Relaxed structures from a DFT study of the aqueous half-reaction [Cu(C6H5O7)(H2O)3]⁻ + e⁻ ⇌ [Cu(C6H5O7)(H2O)]²⁻ + 2 H2O; ligand, in any protonation state: citrate

They can include metastable forms and fragments. Learned potentials proposed many of the starting structures.

A dissolved species (6 C, 1 Cu, 7 H and 8 O atoms, charge -2, singlet), relaxed in B3LYP-D4 in a continuum of water:
22
pbc="F F F"
Cu 1.856 1.375 -0.773
O 0.708 0.215 1.029
C -0.615 -0.098 0.597
C -1.013 0.797 -0.609
C -0.729 2.279 -0.374
O 0.474 2.693 -0.599
O -1.635 3.035 0.023
C -0.681 -1.596 0.221
C 0.282 -1.975 -0.913
O -0.186 -2.108 -2.071
O 1.515 -2.12 -0.62
C -1.58 0.197 1.791
O -2.786 -0.119 1.67
O -1.045 0.755 2.789
H -2.081 0.65 -0.815
H -0.448 0.474 -1.496
H -1.707 -1.837 -0.08
H -0.429 -2.178 1.121
O 3.089 -0.077 -1.183
H 0.57 0.664 1.892
H 3.873 -0.107 -0.611
H 2.569 -0.918 -0.99

A dissolved species (6 C, 1 Cu, 9 H and 9 O atoms, charge -2, singlet), relaxed in B3LYP-D4 in a continuum of water:
25
pbc="F F F"
Cu -0.027 3.161 0.632
O 1.608 -1.335 0.434
C 0.224 -1.208 0.111
C 0.072 -0.577 -1.286
C 0.284 0.933 -1.341
O 1.022 1.478 -0.473
O -0.314 1.579 -2.257
C -0.458 -2.6 0.185
C 0.141 -3.628 -0.786
O -0.356 -3.701 -1.947
O 1.099 -4.341 -0.371
C -0.452 -0.306 1.184
O -1.624 0.075 0.987
O 0.257 -0.025 2.203
H 0.807 -1.047 -1.96
H -0.919 -0.799 -1.702
H -0.35 -2.971 1.215
H -1.527 -2.474 -0.034
O 0.331 2.591 2.469
O -0.725 3.883 -1.076
H 1.695 -0.91 1.31
H 0.273 1.585 2.491
H -0.3 2.915 3.13
H -0.556 3.097 -1.69
H -0.205 4.623 -1.428

A dissolved species (6 C, 1 Cu, 5 H and 7 O atoms, charge -2, singlet), relaxed in B3LYP-D4 in a continuum of water:
19
pbc="F F F"
Cu 1.177 1.921 1.045
O 0.453 -0.526 1.348
C -0.15 -0.483 0.056
C 0.944 -0.645 -1.015
C 2.238 0.191 -0.981
O 3.105 -0.13 -1.82
O 2.435 1.153 -0.15
C -0.993 0.824 -0.157
C -1.441 1.477 1.153
O -2.573 1.249 1.614
O -0.59 2.259 1.738
C -1.123 -1.706 -0.033
O -1.688 -1.935 -1.127
O -1.256 -2.367 1.034
H 1.287 -1.692 -1.006
H 0.5 -0.484 -2.01
H -1.875 0.577 -0.763
H -0.41 1.56 -0.731
H -0.041 -1.244 1.805

A dissolved species (6 C, 1 Cu, 7 H and 8 O atoms, charge -2, singlet), relaxed in B3LYP-D4 in a continuum of water:
22
pbc="F F F"
Cu -1.166 -1.376 1.605
O -0.92 0.604 0.344
C 0.096 0.198 -0.574
C -0.026 1.034 -1.862
C -1.397 0.932 -2.544
O -1.454 1.053 -3.792
O -2.409 0.762 -1.79
C 1.468 0.453 0.091
C 1.614 -0.241 1.451
O 2.021 -1.43 1.468
O 1.28 0.418 2.489
C -0.067 -1.32 -0.923
O -0.825 -2.036 -0.174
O 0.537 -1.767 -1.912
H 0.121 2.093 -1.591
H 0.765 0.765 -2.572
H 2.254 0.098 -0.589
H 1.571 1.54 0.219
O -0.916 -0.743 3.444
H -1.731 0.691 -0.227
H -0.785 -1.434 4.113
H -0.029 -0.292 3.326

A dissolved species (6 C, 1 Cu, 9 H and 9 O atoms, charge -2, singlet), relaxed in B3LYP-D4 in a continuum of water:
25
pbc="F F F"
Cu -2.798 -1.774 0.261
O 0.358 0.739 -0.931
C 1.423 0.434 -0.022
C 0.839 -0.181 1.263
C -0.153 -1.29 0.944
O -1.368 -1.069 1.307
O 0.222 -2.313 0.338
C 2.243 1.714 0.284
C 1.418 2.856 0.895
O 0.826 3.644 0.103
O 1.379 2.945 2.156
C 2.387 -0.554 -0.757
O 2.146 -0.726 -1.985
O 3.335 -1.053 -0.108
H 1.666 -0.585 1.864
H 0.336 0.597 1.849
H 3.054 1.443 0.973
H 2.687 2.06 -0.661
O -2.253 -0.227 -1.522
O -4.342 -2.628 -0.58
H -1.388 0.13 -1.223
H -5.016 -2.989 0.02
H 0.685 0.362 -1.779
H -4.825 -2.062 -1.206
H -2.859 0.529 -1.483

A dissolved species (6 C, 1 Cu, 7 H and 8 O atoms, charge -2, singlet), relaxed in B3LYP-D4 in a continuum of water:
22
pbc="F F F"
Cu 1.253 1.576 0.979
O -0.568 0.228 0.87
C -0.309 -0.531 -0.315
C -0.814 0.266 -1.525
C -0.215 1.649 -1.824
O 0.581 2.203 -1.007
O -0.584 2.179 -2.906
C -1.079 -1.865 -0.224
C -0.74 -2.705 1.015
O -0.798 -3.956 0.923
O -0.449 -2.075 2.083
C 1.22 -0.822 -0.467
O 2.026 -0.198 0.294
O 1.569 -1.65 -1.336
H -1.9 0.416 -1.4
H -0.695 -0.346 -2.431
H -2.156 -1.63 -0.167
H -0.923 -2.461 -1.131
O 1.425 3.112 2.274
H 1.468 3.983 1.847
H 2.206 3.075 2.85
H -0.517 -0.447 1.599

A dissolved species (6 C, 1 Cu, 7 H and 8 O atoms, charge -2, singlet), relaxed in B3LYP-D4 in a continuum of water:
22
pbc="F F F"
Cu -1.096 -1.457 1.626
O -0.924 0.525 0.325
C 0.129 0.147 -0.563
C 0.002 0.954 -1.868
C -1.346 0.779 -2.582
O -2.366 0.565 -1.85
O -1.377 0.886 -3.832
C 1.473 0.471 0.129
C 1.621 -0.198 1.5
O 1.248 0.462 2.525
O 2.069 -1.372 1.541
C 0.039 -1.383 -0.887
O -0.697 -2.12 -0.138
O 0.676 -1.819 -1.861
H 0.095 2.023 -1.612
H 0.822 0.71 -2.554
H 2.289 0.143 -0.53
H 1.526 1.563 0.243
O -0.861 -0.867 3.485
H -1.725 0.56 -0.265
H -0.044 -0.302 3.357
H -1.555 -0.27 3.809

A dissolved species (6 C, 1 Cu, 9 H and 9 O atoms, charge -2, singlet), relaxed in B3LYP-D4 in a continuum of water:
25
pbc="F F F"
Cu -1.197 -0.081 -1.794
O -0.261 0.781 0.094
C 0.111 -0.356 0.881
C 0.207 0.068 2.354
C -1.087 0.672 2.913
O -1.327 0.541 4.138
O -1.833 1.308 2.098
C 1.448 -0.914 0.336
C 2.474 0.184 0.036
O 2.556 0.592 -1.166
O 3.179 0.625 0.979
C -0.94 -1.494 0.687
O -1.578 -1.51 -0.416
O -1.071 -2.35 1.586
H 0.987 0.842 2.44
H 0.52 -0.777 2.978
H 1.858 -1.611 1.08
H 1.251 -1.474 -0.588
O -2.202 1.123 -3.153
O 0.702 -0.103 -2.925
H -1.808 1.092 -4.04
H 1.419 0.154 -2.268
H -0.984 1.204 0.634
H -3.135 0.891 -3.286
H 0.714 0.592 -3.6

A dissolved species (6 C, 1 Cu, 9 H and 9 O atoms, charge -2, singlet), relaxed in B3LYP-D4 in a continuum of water:
25
pbc="F F F"
Cu 0.478 -0.816 1.955
O 0.887 -0.248 -0.262
C -0.296 0.109 -0.981
C 0.007 1.317 -1.892
C 0.72 2.5 -1.22
O 0.451 3.66 -1.614
O 1.591 2.227 -0.331
C -1.488 0.388 -0.012
C -1.189 1.359 1.128
O -1.59 2.542 1.058
O -0.538 0.898 2.133
C -0.741 -1.123 -1.823
O -1.399 -0.913 -2.869
O -0.45 -2.27 -1.369
H 0.681 0.981 -2.698
H -0.915 1.671 -2.368
H -1.788 -0.569 0.44
H -2.328 0.768 -0.608
O -0.07 -2.777 1.211
O 2.21 -1.53 2.949
H 2.91 -0.868 3.065
H -0.927 -3.086 1.539
H -0.214 -2.584 0.238
H 2.631 -2.255 2.459
H 1.367 0.62 -0.131

A dissolved species with 12 outer waters (6 C, 1 Cu, 31 H and 20 O atoms, charge -2, singlet), relaxed in B3LYP-D4 in a continuum of water:
58
pbc="F F F"
Cu 0.795 1.63 1.047
O -1.04 0.578 0.294
C -0.545 -0.373 -0.656
C -0.421 0.326 -2.014
C 0.445 1.583 -2.099
O 1.158 1.933 -1.108
O 0.407 2.207 -3.192
C -1.55 -1.536 -0.768
C -1.839 -2.241 0.554
O -2.064 -3.482 0.538
O -1.87 -1.524 1.601
C 0.845 -0.913 -0.202
O 1.398 -0.369 0.801
O 1.345 -1.855 -0.86
H -1.43 0.598 -2.359
H -0.027 -0.391 -2.751
H -2.508 -1.119 -1.122
H -1.214 -2.26 -1.517
O 0.902 3.152 2.324
H 1.161 3.989 1.845
H 1.566 3.026 3.02
H -1.42 0.032 1.031
O -2.712 -4.795 2.84
H -2.492 -4.347 1.983
H -2.641 -4.057 3.484
O 2.692 4.142 -1.27
H 2.189 3.284 -1.218
H 2.207 4.609 -1.984
O -0.841 -6.739 3.301
H -1.528 -6.041 3.147
H -1.346 -7.537 3.518
O -2.429 2.935 -0.408
H -1.792 3.676 -0.483
H -1.9 2.142 -0.188
O 0.673 4.934 -3.103
H 0.599 3.951 -3.185
H 0.095 5.142 -2.336
O -1.565 -5.015 -1.64
H -1.758 -4.453 -0.844
H -1.313 -5.879 -1.28
O -0.818 5.244 -0.72
H -1.375 6.025 -0.582
H -0.063 5.346 -0.093
O -2.312 -2.346 4.15
H -2.169 -2.03 3.219
H -3.117 -1.895 4.447
O 4.086 0.216 0.801
H 3.121 0.008 0.808
H 4.163 0.987 0.219
O 1.464 5.256 0.819
H 2.031 4.906 0.071
H 1.901 6.054 1.153
O 0.635 -3.704 -2.813
H -0.127 -4.188 -2.424
H 0.837 -3.006 -2.152
O 4.089 -2.231 -0.691
H 4.318 -1.413 -0.206
H 3.106 -2.169 -0.749

A dissolved species with 12 outer waters (6 C, 1 Cu, 33 H and 21 O atoms, charge -2, singlet), relaxed in B3LYP-D4 in a continuum of water:
61
pbc="F F F"
Cu -0.348 -0.706 -1.651
O 0.448 0.336 0.224
C 0.703 -0.735 1.149
C 0.728 -0.17 2.575
C -0.584 0.503 2.971
O -0.952 0.456 4.177
O -1.23 1.108 2.063
C 2.027 -1.422 0.748
C 3.138 -0.424 0.429
O 3.377 -0.195 -0.801
O 3.753 0.118 1.381
C -0.419 -1.809 0.997
O -0.872 -2.001 -0.179
O -0.797 -2.44 2.005
H 1.518 0.595 2.635
H 0.979 -0.957 3.295
H 2.342 -2.07 1.578
H 1.853 -2.049 -0.136
O -1.447 0.496 -2.907
O 1.573 -0.848 -2.671
H -0.87 0.815 -3.632
H 2.27 -0.618 -1.993
H -0.286 0.848 0.655
H -2.225 -0.007 -3.265
H 1.534 -0.098 -3.302
O -3.677 -0.939 -3.276
H -3.688 -1.212 -2.322
H -3.605 -1.767 -3.775
O 0.838 1.463 -4.048
H 1.185 2.017 -4.762
H 1.008 1.955 -3.202
O 5.43 2.241 0.923
H 5.157 2.476 0.015
H 4.859 1.454 1.112
O -3.233 1.822 4.802
H -3.316 1.732 5.763
H -2.405 1.326 4.574
O -3.485 -3.206 1.828
H -3.74 -2.706 1.028
H -2.524 -3.009 1.913
O -3.574 -1.56 -0.596
H -2.627 -1.805 -0.493
H -3.624 -0.673 -0.154
O -3.583 0.894 0.617
H -2.836 0.899 1.253
H -3.275 1.5 -0.098
O 4.087 2.252 -1.603
H 3.929 1.306 -1.327
H 4.485 2.204 -2.485
O 1.314 2.508 -1.568
H 1.103 1.765 -0.969
H 2.299 2.529 -1.585
O 1.365 -3.465 -3.489
H 1.826 -3.55 -4.336
H 1.479 -2.519 -3.236
O -2.503 2.502 -1.36
H -3.131 2.991 -1.912
H -2.109 1.824 -1.96
O 0.405 -0.933 6.086
H 0.028 -0.613 6.919
H -0.076 -0.428 5.382
